Relaxed structures from a DFT study of SnCl4 adsorbed on hydroxylated α-Al2O3(0001), with 15.3 bridging OH per nm²

They can include metastable forms and reference structures, such as a clean host or a free molecule. Learned potentials proposed many of the starting structures, and made any amorphous part.

The free adsorbate (4 Cl and 1 Sn atoms), relaxed in r2SCAN+rVV10:
5
pbc="F F F"
Sn 0 0 0
Cl -1.521 -1.013 -1.389
Cl 2.064 0.007 -1.003
Cl -0.658 2.16 0.411
Cl 0.115 -1.154 1.981

A slab (49 Al, 4 Cl, 21 H, 84 O and 1 Sn atoms), relaxed in r2SCAN+rVV10 with the first 35 atoms held:
159
Lattice="12.5758 0 0 -6.2879 10.891 0 0 0 28" pbc="T T F"
Al 0.001 0 5
Al 8.085 1.556 5
Al 3.594 3.112 5
Al -0.897 4.668 5
Al 7.187 6.224 5
Al 2.696 7.78 5
Al -1.796 9.335 5
O 11.002 0.59 5.137
O 1.299 1.069 5.137
O 3.871 1.453 5.137
O 6.511 2.146 5.137
O 9.383 2.625 5.137
O -0.621 3.009 5.137
O 2.019 3.702 5.137
O 4.892 4.181 5.137
O 7.464 4.565 5.137
O -2.472 5.258 5.137
O 0.401 5.737 5.137
O 2.972 6.121 5.137
O 5.612 6.814 5.137
O -4.091 7.293 5.137
O -1.519 7.677 5.137
O 1.121 8.369 5.137
O 3.994 8.848 5.137
O 6.565 9.233 5.137
O -3.37 9.925 5.137
O -0.498 10.404 5.137
O 2.074 10.789 5.137
Al 5.391 1.038 6.002
Al 0.899 2.594 6.002
Al 8.984 4.149 6.002
Al 4.492 5.705 6.002
Al 0.001 7.261 6.002
Al -4.49 8.817 6.002
Al 3.594 10.373 6.002
Al 2.696 0.52 6.28
Al 10.778 2.075 6.278
Al 6.289 3.632 6.283
Al 1.798 5.188 6.279
Al -2.695 6.741 6.283
Al 5.39 8.296 6.282
Al 0.902 9.854 6.281
O 4.277 0.061 7.289
O 6.785 0.553 7.284
O 9.596 0.931 7.275
O -0.221 1.623 7.27
O 2.299 2.114 7.276
O 5.102 2.483 7.281
O 7.868 3.176 7.278
O 10.38 3.672 7.274
O 0.612 4.046 7.276
O 3.378 4.733 7.276
O 5.892 5.225 7.278
O 8.699 5.603 7.278
O -1.114 6.292 7.279
O 1.4 6.781 7.275
O 4.211 7.154 7.277
O 6.973 7.846 7.281
O -3.093 8.349 7.291
O -0.28 8.717 7.284
O 2.481 9.398 7.278
O 4.992 9.892 7.272
O -4.768 10.269 7.288
Al 12.565 0 8.14
Al 3.592 3.116 8.148
Al 8.088 1.554 8.152
Al -0.904 4.67 8.152
Al 7.189 6.223 8.156
Al 2.701 7.773 8.152
Al -1.786 9.334 8.152
Al 5.394 1.036 8.615
Al 0.884 2.613 8.596
Al 8.979 4.147 8.613
Al 4.495 5.701 8.615
Al 0.008 7.256 8.614
Al -4.491 8.819 8.621
Al 3.587 10.366 8.612
O 1.078 0.974 9.427
O 8.359 0.117 9.458
O 11.178 0.472 9.462
O 3.869 1.642 9.48
O 6.698 2.035 9.46
O 9.198 2.515 9.46
O -0.628 3.232 9.458
O 2.211 3.582 9.453
O 4.71 4.061 9.459
O 7.465 4.79 9.464
O -2.289 5.144 9.462
O 0.219 5.626 9.463
O 2.976 6.335 9.462
O 5.802 6.698 9.467
O 8.304 7.192 9.469
O -1.528 7.897 9.452
O 1.319 8.252 9.454
O 3.817 8.736 9.463
O 6.563 9.458 9.457
O -3.165 9.843 9.525
O -0.697 10.304 9.513
Al 2.607 0.555 10.309
Al 10.775 2.069 10.392
Al 6.3 3.627 10.401
Al 1.806 5.173 10.391
Al -2.696 6.729 10.397
Al 5.397 8.29 10.395
Al 0.93 9.844 10.399
Al 12.537 0.01 10.716
Al 8.066 1.575 10.722
Al 3.595 3.122 10.723
Al -0.917 4.677 10.721
Al 7.167 6.239 10.733
Al 2.685 7.788 10.723
Al -1.778 9.298 10.725
O 2.471 1.962 11.543
O -0.225 8.844 11.522
O -4.742 10.462 11.521
O 6.924 0.444 11.578
O 9.602 1.091 11.561
O -0.423 1.536 11.61
H 0.313 2.17 11.631
O 5.133 2.646 11.555
O 7.671 3.095 11.619
O -2.051 3.551 11.597
O 0.626 4.195 11.564
O 3.17 4.633 11.621
O 6.035 5.108 11.603
O 8.71 5.775 11.574
O -1.32 6.197 11.612
O 1.553 6.658 11.605
H -0.562 6.802 11.646
O 4.224 7.315 11.567
O 6.768 7.764 11.623
O -2.931 8.233 11.612
O 2.286 9.311 11.618
O 5.15 9.773 11.615
H 5.08 0.518 11.749
H 8.427 3.705 11.655
H 3.924 5.246 11.667
H 7.526 8.37 11.664
H 3.035 9.928 11.669
O -1.988 10.817 11.952
H 7.201 0.221 12.474
H 9.758 1.306 12.481
H 2.599 1.875 12.493
H 5.24 2.847 12.487
H -1.709 3.29 12.455
H 0.789 4.439 12.475
H 6.372 4.833 12.459
H 8.88 6.005 12.488
H 1.916 6.391 12.453
H 4.391 7.547 12.48
H -2.597 7.951 12.474
H 0.009 8.8 12.45
H 5.518 9.507 12.462
H -4.679 10.651 12.463
Sn -2.006 10.695 14.019
Cl -1.501 8.382 14.434
Cl 3.76 2.111 14.453
Cl -4.265 10.2 14.597
Cl 6.512 0.28 14.703

A slab (49 Al, 4 Cl, 21 H, 84 O and 1 Sn atoms), relaxed in r2SCAN+rVV10 with the first 35 atoms held:
159
Lattice="12.5758 0 0 -6.2879 10.891 0 0 0 28" pbc="T T F"
Al 0.001 0 5
Al 8.085 1.556 5
Al 3.594 3.112 5
Al -0.897 4.668 5
Al 7.187 6.224 5
Al 2.696 7.78 5
Al -1.796 9.335 5
O 11.002 0.59 5.137
O 1.299 1.069 5.137
O 3.871 1.453 5.137
O 6.511 2.146 5.137
O 9.383 2.625 5.137
O -0.621 3.009 5.137
O 2.019 3.702 5.137
O 4.892 4.181 5.137
O 7.464 4.565 5.137
O -2.472 5.258 5.137
O 0.401 5.737 5.137
O 2.972 6.121 5.137
O 5.612 6.814 5.137
O -4.091 7.293 5.137
O -1.519 7.677 5.137
O 1.121 8.369 5.137
O 3.994 8.848 5.137
O 6.565 9.233 5.137
O -3.37 9.925 5.137
O -0.498 10.404 5.137
O 2.074 10.789 5.137
Al 5.391 1.038 6.002
Al 0.899 2.594 6.002
Al 8.984 4.149 6.002
Al 4.492 5.705 6.002
Al 0.001 7.261 6.002
Al -4.49 8.817 6.002
Al 3.594 10.373 6.002
Al 2.696 0.519 6.281
Al 10.78 2.075 6.281
Al 6.289 3.631 6.281
Al 1.797 5.187 6.281
Al -2.694 6.743 6.281
Al 5.391 8.298 6.281
Al 0.899 9.854 6.28
O 4.275 0.065 7.281
O 6.788 0.558 7.279
O 9.598 0.933 7.278
O -0.216 1.622 7.28
O 2.298 2.115 7.278
O 5.106 2.488 7.28
O 7.868 3.177 7.281
O 10.382 3.671 7.279
O 0.614 4.045 7.279
O 3.377 4.733 7.279
O 5.891 5.226 7.278
O 8.699 5.6 7.279
O -1.115 6.289 7.28
O 1.399 6.782 7.278
O 4.208 7.156 7.279
O 6.97 7.845 7.28
O -3.093 8.34 7.28
O -0.283 8.713 7.28
O 2.479 9.4 7.279
O 4.992 9.895 7.278
O -4.773 10.268 7.28
Al 3.593 3.111 8.15
Al 0.002 -0.001 8.15
Al 8.086 1.554 8.15
Al -0.897 4.666 8.151
Al 7.187 6.223 8.151
Al 2.696 7.778 8.15
Al -1.795 9.334 8.152
Al 5.386 1.039 8.612
Al 0.895 2.594 8.611
Al 8.98 4.15 8.612
Al 4.489 5.705 8.611
Al -0.003 7.262 8.611
Al -4.493 8.819 8.613
Al 3.592 10.373 8.61
O 8.361 0.12 9.46
O 11.185 0.478 9.468
O 1.11 0.963 9.463
O 3.868 1.671 9.469
O 6.695 2.034 9.466
O 9.197 2.52 9.467
O -0.623 3.233 9.465
O 2.203 3.591 9.464
O 4.704 4.075 9.464
O 7.461 4.787 9.465
O -2.289 5.146 9.468
O 0.213 5.633 9.467
O 2.971 6.343 9.464
O 5.796 6.7 9.468
O 8.297 7.187 9.465
O -1.523 7.9 9.46
O 1.308 8.257 9.463
O 3.808 8.743 9.466
O 6.562 9.455 9.461
O -3.184 9.818 9.474
O -0.688 10.301 9.471
Al 2.691 0.517 10.393
Al 10.781 2.073 10.388
Al 6.288 3.628 10.387
Al 1.797 5.185 10.386
Al -2.695 6.742 10.386
Al 5.392 8.296 10.386
Al 0.903 9.851 10.382
Al 12.553 0.019 10.72
Al 8.064 1.575 10.721
Al 3.571 3.132 10.719
Al -0.922 4.689 10.723
Al 7.164 6.242 10.723
Al 2.675 7.799 10.721
Al -1.815 9.354 10.726
O -0.268 8.869 11.547
O 6.936 0.438 11.595
O 9.604 1.098 11.568
O -0.421 1.54 11.629
O 2.434 2.003 11.589
H 0.333 2.155 11.643
O 5.11 2.655 11.56
O 7.659 3.092 11.634
O -2.045 3.554 11.611
O 0.619 4.214 11.57
O 3.169 4.651 11.629
O 6.038 5.109 11.609
O 8.705 5.766 11.568
O -1.323 6.211 11.63
O 1.551 6.667 11.612
H -0.572 6.828 11.644
O 4.215 7.322 11.568
O 6.764 7.764 11.628
O -2.95 8.225 11.598
H 7.518 8.378 11.645
O 2.273 9.319 11.628
O 5.143 9.777 11.611
O -4.768 10.433 11.56
H 4.828 0.6 11.659
H 8.412 3.708 11.656
H 3.923 5.264 11.651
H 3.025 9.935 11.653
O -2.21 10.869 11.674
H 7.31 0.155 12.432
H -1.647 3.268 12.437
H 6.428 4.823 12.439
H 1.954 6.379 12.435
H -2.579 7.953 12.441
H 5.542 9.492 12.436
H 9.77 1.353 12.474
H 2.751 1.753 12.459
H 5.268 2.902 12.47
H 0.783 4.483 12.473
H 8.875 6.023 12.474
H 4.382 7.583 12.473
H -0.074 9.05 12.466
H -4.613 10.684 12.47
Cl 5.878 1.364 14.555
Cl 2.13 0.596 14.7
Cl -1.547 8.616 14.654
Sn -2.03 10.787 15.247
Cl -1.989 10.802 17.551

A slab (49 Al, 4 Cl, 21 H, 84 O and 1 Sn atoms), relaxed in r2SCAN+rVV10 with the first 35 atoms held:
159
Lattice="12.5758 0 0 -6.2879 10.891 0 0 0 28" pbc="T T F"
Al 0.001 0 5
Al 8.085 1.556 5
Al 3.594 3.112 5
Al -0.897 4.668 5
Al 7.187 6.224 5
Al 2.696 7.78 5
Al -1.796 9.335 5
O 11.002 0.59 5.137
O 1.299 1.069 5.137
O 3.871 1.453 5.137
O 6.511 2.146 5.137
O 9.383 2.625 5.137
O -0.621 3.009 5.137
O 2.019 3.702 5.137
O 4.892 4.181 5.137
O 7.464 4.565 5.137
O -2.472 5.258 5.137
O 0.401 5.737 5.137
O 2.972 6.121 5.137
O 5.612 6.814 5.137
O -4.091 7.293 5.137
O -1.519 7.677 5.137
O 1.121 8.369 5.137
O 3.994 8.848 5.137
O 6.565 9.233 5.137
O -3.37 9.925 5.137
O -0.498 10.404 5.137
O 2.074 10.789 5.137
Al 5.391 1.038 6.002
Al 0.899 2.594 6.002
Al 8.984 4.149 6.002
Al 4.492 5.705 6.002
Al 0.001 7.261 6.002
Al -4.49 8.817 6.002
Al 3.594 10.373 6.002
Al 2.695 0.518 6.28
Al 10.779 2.075 6.282
Al 6.293 3.633 6.282
Al 1.797 5.191 6.282
Al -2.695 6.74 6.276
Al 5.389 8.299 6.281
Al 0.902 9.855 6.28
O 4.271 0.072 7.294
O 6.788 0.559 7.273
O 9.602 0.932 7.276
O -0.209 1.623 7.28
O 2.301 2.129 7.297
O 5.1 2.485 7.294
O 7.868 3.174 7.274
O 10.384 3.672 7.269
O 0.628 4.046 7.295
O 3.366 4.732 7.291
O 5.884 5.224 7.276
O 8.695 5.598 7.272
O -1.114 6.291 7.271
O 1.403 6.785 7.277
O 4.202 7.153 7.282
O 6.97 7.843 7.278
O -3.091 8.332 7.263
O -0.28 8.712 7.272
O 2.482 9.402 7.276
O 4.996 9.893 7.278
O -4.774 10.273 7.278
Al 3.6 3.124 8.149
Al -0.906 4.673 8.146
Al -1.789 9.317 8.14
Al 12.573 -0.001 8.155
Al 8.091 1.553 8.151
Al 7.186 6.212 8.16
Al 2.693 7.787 8.159
Al 5.402 1.035 8.616
Al 0.892 2.613 8.621
Al 8.978 4.15 8.611
Al 4.492 5.727 8.616
Al 0.004 7.268 8.61
Al -4.51 8.785 8.593
Al 3.598 10.373 8.618
O 0.203 5.635 9.443
O -3.177 9.761 9.416
O 8.364 0.119 9.456
O 11.201 0.484 9.464
O 1.136 0.994 9.469
O 3.82 1.692 9.506
O 6.7 2.033 9.451
O 9.2 2.517 9.452
O -0.632 3.237 9.451
O 4.7 4.087 9.463
O 7.46 4.784 9.454
O -2.292 5.151 9.452
O 2.962 6.321 9.483
O 5.808 6.713 9.452
O 8.302 7.178 9.455
O -1.511 7.901 9.46
O 1.315 8.262 9.458
O 3.818 8.74 9.462
O 6.587 9.477 9.471
O -0.681 10.295 9.457
O 2.212 3.586 9.59
Al 2.713 0.405 10.233
Al 10.769 2.082 10.389
Al 6.323 3.625 10.411
Al 1.738 5.223 10.4
Al -2.697 6.748 10.39
Al 5.413 8.31 10.409
Al 0.915 9.853 10.398
Al -0.017 0.053 10.747
Al 8.068 1.569 10.724
Al 3.662 3.193 10.723
Al -0.939 4.692 10.711
Al 7.163 6.234 10.74
Al 2.697 7.806 10.739
Al -1.791 9.358 10.725
O 4.029 0.037 11.526
O 5.139 2.625 11.516
O 0.612 4.228 11.539
O 4.246 7.332 11.53
O -4.717 10.611 11.542
O 6.932 0.443 11.585
H 4.752 0.683 11.605
O 9.608 1.093 11.554
O -0.451 1.573 11.617
O 7.678 3.087 11.611
O 10.51 3.572 11.592
O 6.028 5.108 11.559
H 3.99 5.394 11.638
O 8.716 5.78 11.553
O -1.328 6.22 11.606
O 1.547 6.678 11.568
H -0.583 6.841 11.637
O 6.787 7.773 11.615
O -2.958 8.258 11.585
O -0.273 8.889 11.578
O 2.275 9.321 11.621
O 5.17 9.795 11.608
H 0.234 2.249 11.722
H 8.423 3.707 11.662
H 7.569 8.345 11.653
H 3.021 9.942 11.672
O 3.295 4.706 11.787
H -4.443 10.775 12.446
H 7.244 0.209 12.462
H 9.79 1.304 12.47
H 5.286 2.866 12.459
H -1.741 3.333 12.464
H 0.659 4.485 12.476
H 6.103 4.853 12.491
H 8.88 5.926 12.484
H 1.589 6.529 12.518
H 4.378 7.368 12.486
H -2.649 7.993 12.455
H -0.088 9.1 12.493
H 5.459 9.509 12.478
Cl 2.488 2.251 12.91
O 5.222 3.796 13.807
Sn 3.29 4.346 14.061
Cl 0.999 5.132 14.361
Cl 4.01 6.602 14.511
H 5.523 3.472 14.664
Cl 3.309 3.37 16.22
